Relaxed structures: Fm-3m PaN(111) on P63/mmc Ru(0001)

4 cells of PaN(111) on 7 of Ru(0001), with [1-10] along [5-4-10]; the film is strained by +2.3% and +2.3% in the plane and −3.5% along its normal. The learned potential PET-MAD placed the film on the substrate, for up to three pairs of terminations. DFT then relaxed up to 6 Å on each side of the interface, with the rest of the substrate held and the rest of the film rigid, and the same atoms of each slab alone.

The interface (20 N, 20 Pa and 42 Ru atoms), relaxed in r2SCAN+rVV10:
82
Lattice="-1.3496 7.0126 0 -5.3983 -4.6751 0 0 0 38.4" pbc="T T F"
Ru -5.397 -3.118 6.771
Ru -4.048 -0.78 6.771
Ru -1.349 -0.78 6.771
Ru -5.397 1.557 6.771
Ru -2.698 1.557 6.771
Ru -4.048 3.895 6.771
Ru -1.349 3.895 6.771
Ru -5.398 -1.558 8.823
Ru -2.699 -1.558 8.823
Ru -4.049 0.779 8.823
Ru -1.349 0.78 8.823
Ru -5.398 3.117 8.823
Ru -2.699 3.117 8.823
Ru -1.349 5.455 8.823
Ru -5.399 -3.118 10.974
Ru -4.049 -0.78 10.974
Ru -1.35 -0.78 10.974
Ru -5.399 1.557 10.974
Ru -2.7 1.557 10.974
Ru -4.049 3.895 10.974
Ru -1.35 3.895 10.974
Ru -5.409 -1.565 13.119
Ru -2.703 -1.56 13.114
Ru -4.052 0.789 13.108
Ru -1.352 0.788 13.117
Ru -5.408 3.109 13.11
Ru -2.695 3.112 13.116
Ru -1.343 5.45 13.111
Ru -5.411 -3.115 15.221
Ru -4.067 -0.765 15.172
Ru -1.331 -0.774 15.173
Ru -5.398 1.558 15.235
Ru -2.691 1.568 15.218
Ru -4.053 3.873 15.174
Ru -1.349 3.883 15.219
Ru -2.704 -1.554 17.213
Ru -5.349 -1.605 17.445
Ru -4.082 0.723 17.396
Ru -1.425 0.764 17.444
Ru -5.339 3.121 17.395
Ru -2.687 3.189 17.45
Ru -1.386 5.513 17.394
Pa -5.428 -3.895 19.667
Pa -2.707 -1.548 19.65
Pa -6.063 -0.393 19.667
Pa -3.377 1.98 19.669
N -4.023 0.022 21.087
N -1.357 2.351 21.074
N -4.759 3.54 21.087
N -2.04 5.82 21.088
Pa -4.731 -1.933 22.443
Pa -2.028 0.397 22.444
Pa -5.406 1.568 22.437
Pa -2.712 3.903 22.444
N -5.402 -3.886 23.835
N -2.707 -1.549 23.835
N -6.085 -0.378 23.835
N -3.383 1.952 23.836
Pa -4.057 0.007 25.225
Pa -1.358 2.345 25.225
Pa -4.732 3.514 25.225
Pa -2.033 5.851 25.225
N -4.732 -1.941 26.599
N -2.033 0.397 26.599
N -5.407 1.566 26.599
N -2.708 3.903 26.599
Pa -5.4 -3.895 28.005
Pa -2.701 -1.558 28.005
Pa -6.075 -0.389 28.005
Pa -3.376 1.949 28.005
N -4.062 0.007 29.288
N -1.363 2.344 29.288
N -4.737 3.513 29.288
N -2.037 5.85 29.288
Pa -4.733 -1.946 30.911
Pa -2.034 0.392 30.911
Pa -5.408 1.561 30.911
Pa -2.709 3.898 30.911
N -5.413 -3.894 31.727
N -2.713 -1.557 31.727
N -6.087 -0.388 31.727
N -3.388 1.95 31.727

The strained slab of Fm-3m PaN(111) alone (20 N and 20 Pa atoms), relaxed in r2SCAN+rVV10:
40
Lattice="-1.3496 7.0126 0 -5.3983 -4.6751 0 0 0 25.6" pbc="T T F"
Pa -5.408 -3.892 6.733
Pa -2.708 -1.554 6.733
Pa -6.082 -0.385 6.733
Pa -3.383 1.952 6.733
N -4.059 0.002 8.031
N -1.36 2.339 8.031
N -4.734 3.508 8.031
N -2.034 5.846 8.031
Pa -4.734 -1.946 9.458
Pa -2.035 0.392 9.458
Pa -5.409 1.561 9.458
Pa -2.709 3.898 9.458
N -5.409 -3.895 10.85
N -2.709 -1.557 10.85
N -6.083 -0.389 10.85
N -3.384 1.949 10.85
Pa -4.06 -0.001 12.249
Pa -1.36 2.337 12.249
Pa -4.734 3.506 12.249
Pa -2.035 5.843 12.249
N -4.734 -1.949 13.623
N -2.035 0.389 13.623
N -5.409 1.558 13.623
N -2.71 3.895 13.623
Pa -5.403 -3.903 15.029
Pa -2.704 -1.565 15.029
Pa -6.077 -0.396 15.029
Pa -3.378 1.941 15.029
N -4.064 -0.001 16.312
N -1.365 2.336 16.312
N -4.739 3.505 16.312
N -2.04 5.843 16.312
Pa -4.736 -1.954 17.935
Pa -2.037 0.384 17.935
Pa -5.41 1.553 17.935
Pa -2.711 3.89 17.935
N -5.415 -3.902 18.751
N -2.716 -1.565 18.751
N -6.09 -0.396 18.751
N -3.391 1.942 18.751
